Relaxed structures: P21/m Pt6Si5(001) on P42/nmc ZrO2(101)

1 cell of Pt6Si5(001) on 1 of ZrO2(101), with [010] along [010]; the film is strained by +2.4% and +2.2% in the plane and −1.5% along its normal. The learned potential PET-MAD placed the film on the substrate, for up to three pairs of terminations. DFT then relaxed up to 6 Å on each side of the interface, with the rest of the substrate held and the rest of the film rigid, and the same atoms of each slab alone.

The interface (28 O, 12 Pt, 10 Si and 14 Zr atoms), relaxed in r2SCAN+rVV10:
64
Lattice="3.5958 0 0 0 6.3232 0 0 0 48" pbc="T T F"
O 1.778 5.756 6.885
O 0.002 2.259 7.1
Zr 1.793 1.315 7.714
Zr 0.019 4.576 7.831
O 1.805 3.701 8.403
O 3.587 0.112 8.662
O 1.793 1.537 9.799
O 0.005 4.298 10.066
Zr 0.002 0.289 10.713
Zr 1.799 3.415 10.659
O 1.799 5.743 11.286
O 3.595 2.171 11.565
O 1.798 3.611 12.749
O 0 0.022 13.043
Zr 0 2.328 13.636
Zr 1.798 5.489 13.636
O 1.798 1.471 14.227
O 0 4.206 14.522
O 1.798 5.655 15.706
O 0 2.067 16.001
Zr 1.798 1.211 16.593
Zr 0 4.372 16.593
O 1.798 3.516 17.185
O 0 6.251 17.48
O 1.798 1.377 18.664
O 0 4.112 18.959
Zr 0 0.094 19.551
Zr 1.798 3.256 19.551
O 1.798 5.561 20.143
O 0 1.973 20.438
O 1.798 3.431 21.612
O 0 6.172 21.941
Zr 0 2.099 22.474
Zr 1.798 5.304 22.537
O 1.798 1.322 23.165
O 0 3.998 23.358
O 1.798 5.438 24.63
O 0.001 1.964 25.274
Zr 0 4.16 25.38
Zr 1.798 0.958 25.763
O 1.798 3.723 26.494
O 0 5.87 26.563
Si 1.798 3.465 28.169
Si 0 6.186 28.259
Pt 1.798 1.264 28.519
Pt 1.796 5.17 29.674
Pt 3.595 3.006 29.856
Si 1.798 1.523 30.941
Si 0.003 4.633 31.579
Pt 0.001 2.198 32.542
Pt 1.802 5.984 32.487
Si 1.797 3.675 33.551
Si 3.595 0.511 34.368
Pt 3.593 2.951 35.196
Pt 1.799 5.344 35.287
Si 1.796 2.695 36.786
Pt 3.592 0.811 36.86
Si 1.797 5.511 37.656
Pt 1.795 3.514 38.982
Si 3.594 1.941 39.258
Pt 3.593 5.875 39.298
Pt 1.796 1.278 40.766
Pt 0 3.725 41.181
Si 1.8 5.251 41.199

The strained slab of P21/m Pt6Si5(001) alone (12 Pt and 10 Si atoms), relaxed in r2SCAN+rVV10:
22
Lattice="3.5958 0 0 0 6.3232 0 0 0 26.88" pbc="T T F"
Si 2.401 3.726 6.808
Si 3.534 6.048 6.949
Pt 1.79 1.346 7.273
Pt 1.699 5.216 8.628
Pt 3.529 2.967 8.802
Si 1.761 1.473 9.665
Si 3.565 4.678 10.412
Pt 0.018 2.209 11.445
Pt 1.781 6.041 11.399
Si 1.799 3.685 12.415
Si 0.001 0.521 13.232
Pt 3.595 2.961 14.06
Pt 1.801 5.354 14.152
Pt 3.594 0.821 15.725
Si 1.798 2.705 15.651
Si 1.799 5.521 16.52
Pt 1.797 3.524 17.846
Si 0 1.951 18.122
Pt 3.595 5.885 18.163
Pt 1.798 1.288 19.631
Pt 0.002 3.735 20.046
Si 1.802 5.261 20.063

The interface (28 O, 12 Pt, 10 Si and 14 Zr atoms), relaxed in r2SCAN+rVV10:
64
Lattice="3.5958 0 0 0 6.3232 0 0 0 50.4" pbc="T T F"
O 1.778 5.756 7.608
O 0.002 2.259 7.823
Zr 1.793 1.315 8.437
Zr 0.019 4.576 8.554
O 1.805 3.701 9.126
O 3.587 0.112 9.385
O 1.793 1.537 10.522
O 0.005 4.298 10.789
Zr 0.002 0.289 11.436
Zr 1.799 3.415 11.382
O 1.799 5.743 12.009
O 3.595 2.171 12.288
O 1.798 3.611 13.472
O 0 0.022 13.766
Zr 0 2.328 14.358
Zr 1.798 5.489 14.358
O 1.798 1.471 14.95
O 0 4.206 15.245
O 1.798 5.655 16.429
O 0 2.067 16.724
Zr 1.798 1.211 17.316
Zr 0 4.372 17.316
O 1.798 3.516 17.908
O 0 6.251 18.203
O 1.798 1.377 19.387
O 0 4.112 19.682
Zr 0 0.094 20.274
Zr 1.798 3.256 20.274
O 1.798 5.561 20.866
O 0 1.973 21.161
O 1.797 3.439 22.342
O 0.001 6.139 22.651
Zr 0.002 2.096 23.209
Zr 1.798 5.312 23.261
O 1.8 1.278 23.786
O 3.594 3.979 24.126
O 1.791 5.495 25.33
O 0.003 1.77 25.651
Zr 0.008 4.075 26.128
Zr 1.802 1.03 26.35
O 1.803 3.256 26.691
O 3.589 5.93 27.169
Si 3.591 6.178 28.851
Pt 1.793 1.335 29.192
Pt 3.591 3.93 29.71
Si 1.792 3.192 31.16
Pt 1.792 5.598 31.153
Pt 3.59 1.624 31.378
Si 3.59 5.962 32.709
Pt 1.789 4.216 33.519
Si 3.589 2.405 33.589
Pt 3.587 5.971 35.073
Pt 1.792 2.042 35.17
Si 1.79 4.486 35.993
Si 3.592 1.317 36.811
Pt 1.794 2.716 37.845
Pt 3.594 5.292 37.761
Si 1.797 0.312 38.829
Si 0.003 3.517 39.671
Pt 1.802 2.032 40.457
Pt 3.59 5.859 40.52
Pt 3.594 3.627 42.192
Si 1.795 5.62 42.194
Si 1.796 1.994 42.813

The strained slab of P21/m Pt6Si5(001) alone (12 Pt and 10 Si atoms), relaxed in r2SCAN+rVV10:
22
Lattice="3.5958 0 0 0 6.3232 0 0 0 26.88" pbc="T T F"
Si 3.588 6.17 6.599
Pt 1.79 1.355 6.665
Pt 3.587 3.829 7.072
Pt 1.789 5.534 8.527
Si 1.789 3.143 8.583
Pt 3.587 1.573 8.84
Si 3.587 5.92 10.167
Si 3.587 2.425 11.021
Pt 1.787 4.282 10.978
Pt 3.585 6.029 12.526
Pt 1.79 2.1 12.623
Si 1.788 4.545 13.446
Si 3.59 1.376 14.264
Pt 3.592 5.35 15.214
Pt 1.792 2.775 15.298
Si 1.795 0.371 16.283
Si 0.001 3.575 17.124
Pt 1.8 2.09 17.91
Pt 3.588 5.917 17.974
Pt 3.592 3.685 19.645
Si 1.793 5.678 19.647
Si 1.794 2.053 20.267

The interface (28 O, 12 Pt, 10 Si and 14 Zr atoms), relaxed in r2SCAN+rVV10:
64
Lattice="3.5958 0 0 0 6.3232 0 0 0 48" pbc="T T F"
O 1.778 5.756 6.615
O 0.002 2.259 6.83
Zr 1.793 1.315 7.444
Zr 0.019 4.576 7.561
O 1.805 3.701 8.133
O 3.587 0.112 8.392
O 1.793 1.537 9.528
O 0.005 4.298 9.796
Zr 0.002 0.289 10.443
Zr 1.799 3.415 10.389
O 1.799 5.743 11.015
O 3.595 2.171 11.295
O 1.798 3.611 12.478
O 0 0.022 12.773
Zr 0 2.328 13.365
Zr 1.798 5.489 13.365
O 1.798 1.471 13.957
O 0 4.206 14.252
O 1.798 5.655 15.436
O 0 2.067 15.731
Zr 1.798 1.211 16.323
Zr 0 4.372 16.323
O 1.798 3.516 16.915
O 0 6.251 17.21
O 1.798 1.377 18.394
O 0 4.112 18.689
Zr 0 0.094 19.281
Zr 1.798 3.256 19.281
O 1.798 5.561 19.873
O 0 1.973 20.168
O 1.793 3.441 21.348
O 0.001 6.137 21.652
Zr 0.006 2.102 22.22
Zr 1.799 5.312 22.26
O 1.803 1.276 22.783
O 3.588 3.986 23.132
O 1.781 5.503 24.341
O 0.006 1.749 24.638
Zr 0.014 4.099 25.143
Zr 1.808 1.025 25.337
O 1.806 3.251 25.644
O 3.575 5.939 26.238
Si 3.578 0.007 27.926
Pt 1.779 1.532 28.223
Pt 3.582 3.864 28.377
Si 1.783 3.526 29.767
Si 1.751 0.859 30.532
Pt 3.54 5.49 30.594
Pt 1.752 3.751 32.1
Pt 3.555 1.385 32.168
Si 3.547 5.229 33.007
Si 1.754 2.075 33.825
Pt 1.756 4.424 34.775
Pt 3.552 0.676 34.858
Si 3.553 3.032 35.807
Si 1.755 6.196 36.625
Pt 1.752 3.68 37.484
Pt 3.553 1.354 37.565
Pt 1.748 5.912 39.021
Si 3.551 4.169 39.102
Si 3.554 1.291 39.961
Pt 3.557 3.347 41.295
Si 1.761 4.91 41.32
Pt 1.755 0.999 41.419

The strained slab of P21/m Pt6Si5(001) alone (12 Pt and 10 Si atoms), relaxed in r2SCAN+rVV10:
22
Lattice="3.5958 0 0 0 6.3232 0 0 0 26.88" pbc="T T F"
Si 3.533 0.214 6.912
Pt 3.534 4.117 6.872
Pt 1.735 1.765 6.968
Si 1.735 3.821 8.298
Si 1.734 0.938 9.161
Pt 3.53 5.538 9.244
Pt 1.733 3.779 10.679
Pt 3.532 1.459 10.781
Si 3.53 5.258 11.629
Si 1.736 2.103 12.447
Pt 1.738 4.452 13.397
Pt 3.534 0.704 13.481
Si 3.535 3.061 14.43
Si 1.737 6.224 15.247
Pt 1.735 3.709 16.106
Pt 3.535 1.383 16.187
Pt 1.73 5.941 17.644
Si 3.533 4.198 17.724
Si 3.537 1.32 18.583
Pt 3.54 3.376 19.917
Si 1.743 4.939 19.942
Pt 1.737 1.028 20.042
